Relaxed structures from a DFT study of the aqueous equilibrium [Ce(H2PO4)(H2O)8]³⁺ ⇌ [Ce(H2PO4)(OH)(H2O)6]²⁺ + H2O + H⁺; ligand, in any protonation state: phosphate

They can include metastable forms and fragments. Learned potentials proposed many of the starting structures.

A dissolved species (1 Ce, 13 H, 10 O and 1 P atoms, charge +2, singlet), relaxed in B3LYP-D4 in a continuum of water:
25
pbc="F F F"
Ce -0.423 -0.439 0.102
O 1.256 0.843 -1.182
P 2.469 0.243 -0.494
O 1.902 -0.73 0.534
O 3.44 1.313 0.133
O 3.496 -0.429 -1.481
O -0.203 1.891 1.055
O -1.717 0.508 -1.784
O -0.12 -0.693 2.572
O -2.639 0.237 1.041
O -1.344 -2.257 0.418
O 0.275 -1.769 -1.903
H -1.513 -2.686 1.274
H -1.195 0.859 -2.525
H -0.859 2.181 1.711
H 0.599 -0.163 2.953
H -2.927 1.152 0.889
H 0.435 -1.275 -2.724
H -0.32 -2.5 -2.14
H -0.13 2.611 0.408
H 3.032 1.901 0.794
H -0.906 -0.5 3.107
H -2.356 1.202 -1.552
H 3.139 -1.172 -2.002
H -3.391 -0.327 0.796

A dissolved species with 12 outer waters (1 Ce, 39 H, 23 O and 1 P atoms, charge +2, singlet), relaxed in B3LYP-D4 in a continuum of water:
64
pbc="F F F"
Ce 1.584 -0.741 -0.793
O 1.909 -2.881 -0.105
P 1.099 -4.007 0.553
O 1.59 -5.395 0.388
O -0.393 -3.912 -0.027
O 1.008 -3.548 2.074
O 3.218 -0.605 -2.039
O 0.92 1.599 -0.149
O 3.376 -0.07 0.734
O -0.89 -1.298 -0.502
O 0.604 0.424 -2.803
O 0.826 -2.322 -2.676
O 0.972 -0.801 1.73
H -0.693 -2.973 -0.193
H 0.416 -4.112 2.685
H 3.314 0.162 -2.653
H 0.113 1.881 -0.64
H 0.752 1.818 0.804
H 4.031 0.629 0.444
H 3.032 0.187 1.604
H -1.489 -1.048 -1.261
H -1.263 -0.85 0.296
H 1.312 0.978 -3.213
H -0.123 1.029 -2.55
H 0.263 -3.057 -2.385
H 0.277 -1.788 -3.273
H 0.065 -0.455 1.858
H 0.948 -1.734 2.036
O -2.272 -5.403 1.489
H -1.727 -4.872 0.871
H -3.125 -4.944 1.535
O -2.808 2.196 0.533
H -2.497 3.009 1.004
H -3.792 2.258 0.468
O 5.036 1.793 -0.173
H 4.368 2.417 -0.547
H 5.505 2.294 0.512
O -1.657 0.111 1.753
H -2.273 -0.314 2.369
H -2.158 0.864 1.331
O -2.477 -0.424 -2.471
H -2.273 0.527 -2.35
H -3.421 -0.512 -2.269
O -0.543 -5.002 3.556
H -1.278 -5.177 2.913
H -0.944 -4.502 4.284
O -5.539 2.382 0.364
H -5.884 2.372 -0.543
H -6.003 1.655 0.809
O 2.934 3.164 -1.252
H 2.767 4.113 -1.149
H 2.183 2.7 -0.809
O 0.197 2.25 2.383
H 0.828 2.199 3.118
H -0.437 1.518 2.522
O -1.634 4.265 1.887
H -1.258 4.941 1.303
H -0.878 3.683 2.129
O 2.882 1.7 -3.542
H 3.209 2.082 -4.37
H 2.974 2.392 -2.843
O -1.367 2.08 -1.696
H -1.968 2.148 -0.899
H -1.45 2.925 -2.163

A dissolved species with 12 outer waters (1 Ce, 39 H, 23 O and 1 P atoms, charge +2, singlet), relaxed in B3LYP-D4 in a continuum of water:
64
pbc="F F F"
Ce 0.821 -0.1 -0.423
O 0.546 -2.343 -0.717
P -0.48 -3.447 -0.445
O -0.232 -4.772 -1.061
O -1.907 -2.906 -0.912
O -0.537 -3.5 1.152
O 2.564 0.652 -1.276
O 1.151 1.765 1.26
O 2.63 -1.066 0.849
O -1.771 -0.297 -0.559
O -0.224 2.053 -1.319
O 0.556 -0.445 -2.824
O -0.162 -0.779 1.824
H -2.006 -1.925 -0.719
H -1.342 -3.973 1.57
H 2.596 1.203 -2.074
H 0.333 2.306 1.364
H 1.449 1.508 2.167
H 3.285 -0.419 1.221
H 2.446 -1.78 1.513
H -2.122 0.199 -1.339
H -2.177 0.099 0.251
H 0.456 2.663 -1.708
H -0.87 1.841 -2.026
H -0.256 -0.893 -3.163
H 0.745 0.334 -3.409
H -0.988 -0.278 2.007
H -0.418 -1.724 1.776
O 4.282 0.877 1.821
H 4.135 1.634 1.224
H 3.693 1.055 2.584
O 1.797 3.585 -2.249
H 1.628 4.522 -2.43
H 2.374 3.562 -1.445
O 2.187 1.104 3.686
H 1.9 0.252 4.053
H 2.107 1.739 4.415
O -2.32 0.989 -2.88
H -2.269 0.138 -3.366
H -3.187 1.37 -3.086
O 1.257 1.709 -4.336
H 1.477 2.426 -3.706
H 0.539 2.064 -4.881
O -3.887 -2.071 2.045
H -4.601 -2.032 1.39
H -3.209 -1.466 1.703
O -2.628 -4.48 2.276
H -3.19 -3.668 2.192
H -3.076 -5.164 1.754
O -1.227 3.073 1.008
H -1.409 4.022 1.081
H -1.031 2.887 0.059
O 3.173 3.288 0.14
H 2.426 2.81 0.574
H 3.286 4.102 0.654
O 2.013 -3.177 2.426
H 1.126 -3.4 2.076
H 1.869 -2.981 3.365
O -1.77 -1.651 -3.607
H -1.934 -2.276 -2.875
H -1.791 -2.18 -4.419
O -2.427 0.795 1.823
H -3.267 0.846 2.302
H -2.132 1.722 1.649

A dissolved species with 12 outer waters (1 Ce, 41 H, 24 O and 1 P atoms, charge +2, singlet), relaxed in B3LYP-D4 in a continuum of water:
67
pbc="F F F"
Ce -0.785 0.062 -0.692
O 0.127 2.136 -0.451
P 0.855 3.094 0.497
O 1.033 2.501 1.879
O 0.091 4.463 0.578
O 2.217 3.498 -0.178
O -1.776 -0.966 -2.16
O -2.928 -0.74 0.396
O -0.285 -2.258 0.097
O 0.751 0.097 -2.681
O -0.8 0.513 1.804
O -2.491 1.778 -1.2
O 1.742 -0.317 -0.003
O 1.209 -2.602 -2.343
H -1.114 -2.803 0.127
H 2.039 -1.216 -0.211
H -0.49 -0.304 2.266
H -1.545 -1.688 -2.799
H -2.99 -1.724 0.316
H -2.069 2.642 -1.069
H 1.057 -0.843 -2.715
H 0.81 -2.656 -1.451
H -0.65 4.493 1.29
H 2.596 2.768 -0.781
H -3.028 -0.537 1.338
H 0.059 -2.216 1.02
H 1.554 0.636 -2.511
H 2.022 -0.157 0.935
H -3.34 1.813 -0.67
H -0.112 1.207 1.98
H 2.087 -3.05 -2.294
O 3.675 -3.803 -2.313
H 4.352 -3.277 -1.858
H 3.691 -4.662 -1.862
O 2.433 0.28 2.543
H 3.379 0.396 2.719
H 2.056 1.184 2.406
O 2.978 1.496 -1.635
H 2.759 0.787 -0.987
H 3.923 1.375 -1.898
O -2.992 -4.472 -2.405
H -2.269 -4.058 -2.935
H -2.833 -5.427 -2.457
O 5.584 1.261 -2.437
H 5.699 0.621 -3.158
H 6.196 0.961 -1.746
O -4.655 1.943 0.345
H -5.097 2.8 0.246
H -4.149 2.005 1.192
O 0.42 3.917 4.139
H 0.714 3.363 3.376
H 0.234 3.288 4.852
O -2.704 -3.439 0.066
H -2.848 -3.867 -0.822
H -2.974 -4.087 0.733
O -2.982 2.062 2.501
H -2.244 1.43 2.328
H -3.314 1.842 3.384
O -1.679 4.525 2.448
H -2.198 3.686 2.44
H -1.049 4.404 3.199
O 0.495 -1.705 2.708
H 1.302 -1.161 2.84
H 0.364 -2.21 3.525
O -1.037 -3.07 -3.732
H -0.117 -3.034 -3.364
H -0.959 -2.976 -4.693

A dissolved species with 12 outer waters (1 Ce, 41 H, 24 O and 1 P atoms, charge +2, singlet), relaxed in B3LYP-D4 in a continuum of water:
67
pbc="F F F"
Ce -0.545 -0.048 -1.332
O 1.249 1.41 -0.915
P 1.533 2.695 -0.13
O 1.011 2.616 1.29
O 0.908 3.9 -0.917
O 3.079 2.982 -0.18
O -1.575 -0.942 -2.947
O -3.089 0.293 -0.982
O -1.553 -2.113 -0.229
O 0.564 0.77 -3.467
O -1.161 0.987 0.938
O -1.36 2.24 -1.937
O 0.905 -0.958 0.513
O 1.081 -1.869 -2.156
H -2.402 -2.358 -0.659
H 1.136 -1.897 0.572
H -1.295 0.242 1.573
H -1.096 -1.275 -3.732
H -3.591 -0.512 -1.225
H -0.617 2.869 -1.981
H 0.685 0.05 -4.129
H 1.048 -2.641 -1.552
H 0.209 4.481 -0.408
H 3.648 2.313 0.334
H -3.319 0.478 -0.058
H -1.75 -1.878 0.715
H 1.447 1.113 -3.261
H 1.347 -0.487 1.26
H -1.96 2.614 -1.245
H -0.389 1.518 1.252
H 1.972 -1.448 -2.02
O 3.272 -0.325 -1.789
H 3.872 -0.596 -1.078
H 2.694 0.361 -1.39
O -0.84 5.264 0.315
H -0.487 5.272 1.238
H -1.591 4.626 0.344
O -2.672 3.208 0.265
H -2.317 2.42 0.734
H -3.63 3.204 0.405
O 0.429 4.86 2.721
H -0.139 4.616 3.468
H 0.685 4.004 2.298
O 4.454 1.287 1.237
H 3.733 0.866 1.764
H 4.849 0.569 0.718
O 0.244 -3.18 2.842
H -0.041 -3.948 3.389
H 0.405 -3.538 1.947
O 0.488 -1.609 -4.803
H 0.89 -2.044 -5.57
H 0.883 -2.012 -3.999
O 2.142 0.461 2.463
H 1.692 1.31 2.229
H 1.972 0.302 3.404
O -1.652 -1.318 2.354
H -0.97 -1.984 2.641
H -2.417 -1.439 2.936
O 0.603 -3.741 -0.05
H -0.314 -3.395 -0.16
H 0.57 -4.689 -0.244
O -3.714 -2.242 -1.908
H -3.05 -1.95 -2.575
H -4.343 -2.824 -2.359
O -0.579 -5.259 4.48
H 0.1 -5.939 4.617
H -1.343 -5.747 4.132
